Relaxed crystal structures

Ca2CrSbO6 (P21/c), relaxed in r2SCAN+U+rVV10:
{"group": "P2_1/c", "cell": {"a": 5.388, "b": 5.504, "c": 9.358, "beta": 124.91}, "sites": [["Ca", "4e", 0.2375, 0.0488, 0.7493], ["Cr", "2a", 0, 0, 0], ["Sb", "2d", 0.5, 0, 0.5], ["O", "4e", 0.1585, 0.2041, 0.4541], ["O", "4e", 0.2509, 0.7068, 0.4528], ["O", "4e", 0.3404, 0.0263, 0.2508]]}

CrTa2O6 (P21/c), relaxed in r2SCAN+U+rVV10:
{"group": "P2_1/n", "cell": {"a": 4.731, "b": 4.737, "c": 9.239, "beta": 91.14}, "sites": [["Cr", "2a", 0, 0, 0], ["Ta", "4e", 0.0001, 0.0149, 0.3329], ["O", "4e", 0.3103, 0.3096, 0.001], ["O", "4e", 0.3, 0.3122, 0.3271], ["O", "4e", 0.7065, 0.723, 0.3181]]}

CrNb2O6 (P42/mnm), relaxed in r2SCAN+U+rVV10:
{"group": "P4_2/mnm", "cell": {"a": 4.69, "c": 9.076}, "sites": [["Cr", "2a", 0, 0, 0], ["Nb", "4e", 0, 0, 0.3389], ["O", "4f", 0.2938, 0.2938, 0], ["O", "8j", 0.3015, 0.3015, 0.3344]]}

Cr2B2O5 (P-1), relaxed in r2SCAN+U+rVV10:
{"group": "P-1", "cell": {"a": 3.315, "b": 6.257, "c": 9.647, "alpha": 102.94, "beta": 97.63, "gamma": 90.85}, "sites": [["Cr", "2i", 0.6572, 0.208, 0.3515], ["Cr", "2i", 0.2254, 0.38, 0.1079], ["B", "2i", 0.7011, 0.6925, 0.3653], ["B", "2i", 0.3316, 0.8751, 0.1674], ["O", "2i", 0.1953, 0.6885, 0.0698], ["O", "2i", 0.2708, 0.0859, 0.1607], ["O", "2i", 0.6548, 0.4852, 0.2795], ["O", "2i", 0.5701, 0.8654, 0.2995], ["O", "2i", 0.8503, 0.7435, 0.504]]}

Ca2CrWO6 (P21/c), relaxed in r2SCAN+U+rVV10:
{"group": "P2_1/n", "cell": {"a": 5.376, "b": 5.546, "c": 7.554, "beta": 89.8}, "sites": [["Ca", "4e", 0.9842, 0.0495, 0.2504], ["Cr", "2b", 0.5, 0, 0], ["W", "2c", 0, 0.5, 0], ["O", "4e", 0.0859, 0.4784, 0.2452], ["O", "4e", 0.7024, 0.2923, 0.0436], ["O", "4e", 0.2057, 0.2055, 0.955]]}

Ba2CrWO6 (I4/mmm), relaxed in r2SCAN+U+rVV10:
{"group": "I4/mmm", "cell": {"a": 5.595, "c": 8.695}, "sites": [["Ba", "4d", 0, 0.5, 0.25], ["Cr", "2a", 0, 0, 0], ["W", "2b", 0, 0, 0.5], ["O", "4e", 0, 0, 0.2791], ["O", "8h", 0.2562, 0.2562, 0]]}

Sr2CrWO6 (I4/m), relaxed in r2SCAN+U+rVV10:
{"group": "I4/m", "cell": {"a": 5.442, "c": 8.504}, "sites": [["Sr", "4d", 0, 0.5, 0.25], ["Cr", "2a", 0, 0, 0], ["W", "2b", 0, 0, 0.5], ["O", "4e", 0, 0, 0.2733], ["O", "8h", 0.306, 0.2058, 0]]}

Ra2CrWO6 (I4/mmm), relaxed in r2SCAN+U+rVV10:
{"group": "I4/mmm", "cell": {"a": 5.644, "c": 8.964}, "sites": [["Ra", "4d", 0, 0.5, 0.25], ["Cr", "2a", 0, 0, 0], ["W", "2b", 0, 0, 0.5], ["O", "4e", 0, 0, 0.286], ["O", "8h", 0.257, 0.257, 0]]}

Ba3Cr2WO9 (R-3m), relaxed in r2SCAN+U+rVV10:
{"group": "R-3m", "cell": {"a": 5.754, "c": 21.48}, "sites": [["Ba", "3a", 0, 0, 0], ["Ba", "6c", 0, 0, 0.2237], ["W", "3b", 0, 0, 0.5], ["Cr", "6c", 0, 0, 0.3776], ["O", "9e", 0.5, 0, 0], ["O", "18h", 0.1811, 0.8189, 0.1116]]}

Ra3Cr2WO9 (R-3m), relaxed in r2SCAN+U+rVV10:
{"group": "R-3m", "cell": {"a": 5.873, "c": 21.608}, "sites": [["Ra", "3a", 0, 0, 0], ["Ra", "6c", 0, 0, 0.2225], ["W", "3b", 0, 0, 0.5], ["Cr", "6c", 0, 0, 0.3771], ["O", "9e", 0.5, 0, 0], ["O", "18h", 0.1847, 0.8153, 0.1116]]}

MnCrB2O5 (P-1), relaxed in r2SCAN+U+rVV10:
{"group": "P-1", "cell": {"a": 3.296, "b": 6.13, "c": 9.615, "alpha": 103.12, "beta": 92.6, "gamma": 90.72}, "sites": [["Mn", "2i", 0.7427, 0.209, 0.3683], ["Cr", "2i", 0.1988, 0.3722, 0.1051], ["B", "2i", 0.6277, 0.6842, 0.355], ["B", "2i", 0.2716, 0.8794, 0.1706], ["O", "2i", 0.2001, 0.6902, 0.0668], ["O", "2i", 0.1353, 0.087, 0.1741], ["O", "2i", 0.607, 0.474, 0.2707], ["O", "2i", 0.5045, 0.8654, 0.2966], ["O", "2i", 0.7551, 0.7327, 0.4941]]}

CaCrB2O5 (P-1), relaxed in r2SCAN+U+rVV10:
{"group": "P-1", "cell": {"a": 3.543, "b": 6.132, "c": 9.673, "alpha": 103.77, "beta": 91.63, "gamma": 92.01}, "sites": [["Ca", "2i", 0.7413, 0.2299, 0.373], ["Cr", "2i", 0.206, 0.3716, 0.0947], ["B", "2i", 0.6248, 0.6761, 0.3364], ["B", "2i", 0.2713, 0.8838, 0.1722], ["O", "2i", 0.1971, 0.6974, 0.0654], ["O", "2i", 0.1665, 0.096, 0.1802], ["O", "2i", 0.6275, 0.4771, 0.2388], ["O", "2i", 0.4744, 0.864, 0.2982], ["O", "2i", 0.7548, 0.7002, 0.472]]}

Al2CrO4 (Imma), relaxed in r2SCAN+U+rVV10:
{"group": "Imma", "cell": {"a": 5.703, "b": 5.558, "c": 8.554}, "sites": [["Cr", "4a", 0, 0, 0], ["Al", "4d", 0.25, 0.25, 0.75], ["Al", "4e", 0, 0.25, 0.3901], ["O", "8h", 0, 0.9847, 0.2674], ["O", "8i", 0.2526, 0.25, 0.9786]]}

MnAl2O4 (Imma), relaxed in r2SCAN+U+rVV10:
{"group": "Imma", "cell": {"a": 5.867, "b": 5.667, "c": 8.253}, "sites": [["Mn", "4a", 0, 0, 0], ["Al", "4d", 0.25, 0.25, 0.75], ["Al", "4e", 0, 0.25, 0.3878], ["O", "8h", 0, 0.986, 0.2583], ["O", "8i", 0.2621, 0.25, 0.9787]]}

Ba2CrWO6 (I4/mmm), relaxed in r2SCAN+U+rVV10:
{"group": "I4/mmm", "cell": {"a": 5.711, "c": 7.869}, "sites": [["Ba", "4d", 0, 0.5, 0.25], ["Cr", "2a", 0, 0, 0], ["W", "2b", 0, 0, 0.5], ["O", "4e", 0, 0, 0.2563], ["O", "8h", 0.2494, 0.2494, 0]]}

Ra2CrWO6 (I4/mmm), relaxed in r2SCAN+U+rVV10:
{"group": "I4/mmm", "cell": {"a": 5.787, "c": 7.986}, "sites": [["Ra", "4d", 0, 0.5, 0.25], ["Cr", "2a", 0, 0, 0], ["W", "2b", 0, 0, 0.5], ["O", "4e", 0, 0, 0.2585], ["O", "8h", 0.2502, 0.2502, 0]]}

Ra2CrWO6 (P-6m2), relaxed in r2SCAN+U+rVV10:
{"group": "P-6m2", "cell": {"a": 5.886, "c": 9.406}, "sites": [["Ra", "2g", 0, 0, 0.2702], ["Ra", "1c", "1/3", "2/3", 0], ["Ra", "1f", "2/3", "1/3", 0.5], ["Cr", "2h", "1/3", "2/3", 0.367], ["W", "2i", "2/3", "1/3", 0.1324], ["O", "6n", 0.5046, 0.4954, 0.2417], ["O", "3j", 0.8244, 0.1756, 0], ["O", "3k", 0.1867, 0.8133, 0.5]]}

Ra2CrWO6 (Cmc21), relaxed in r2SCAN+U+rVV10:
{"group": "Cmc2_1", "cell": {"a": 5.893, "b": 10.093, "c": 9.578}, "sites": [["Ra", "4a", 0, 0.0014, 0], ["Ra", "4a", 0, 0.3266, 0.2663], ["Cr", "4a", 0, 0.337, 0.9085], ["W", "4a", 0, 0.3354, 0.6326], ["O", "4a", 0, 0.1901, 0.7668], ["O", "4a", 0, 0.4947, 0.5264], ["O", "8b", 0.2207, 0.4121, 0.7725], ["O", "8b", 0.2465, 0.2475, 0.5202]]}

Ra2CrWO6 (I4/mmm), relaxed in r2SCAN+U+rVV10:
{"group": "I4/mmm", "cell": {"a": 5.957, "c": 7.961}, "sites": [["Ra", "4d", 0, 0.5, 0.25], ["Cr", "2a", 0, 0, 0], ["W", "2b", 0, 0, 0.5], ["O", "4e", 0, 0, 0.2557], ["O", "8h", 0.2708, 0.2708, 0]]}

Ra2CrWO6 (C2/m), relaxed in r2SCAN+U+rVV10:
{"group": "C2/m", "cell": {"a": 10.122, "b": 5.903, "c": 10.031, "beta": 110.33}, "sites": [["Ra", "4i", 0.124, 0, 0.3794], ["Ra", "4i", 0.2882, 0, 0.8602], ["Cr", "4i", 0.4099, 0, 0.2281], ["W", "2a", 0, 0, 0], ["W", "2d", 0, 0.5, 0.5], ["O", "4i", 0.1981, 0, 0.1158], ["O", "4i", 0.3911, 0, 0.6285], ["O", "8j", 0.0431, 0.2466, 0.8801], ["O", "8j", 0.1207, 0.2737, 0.6292]]}
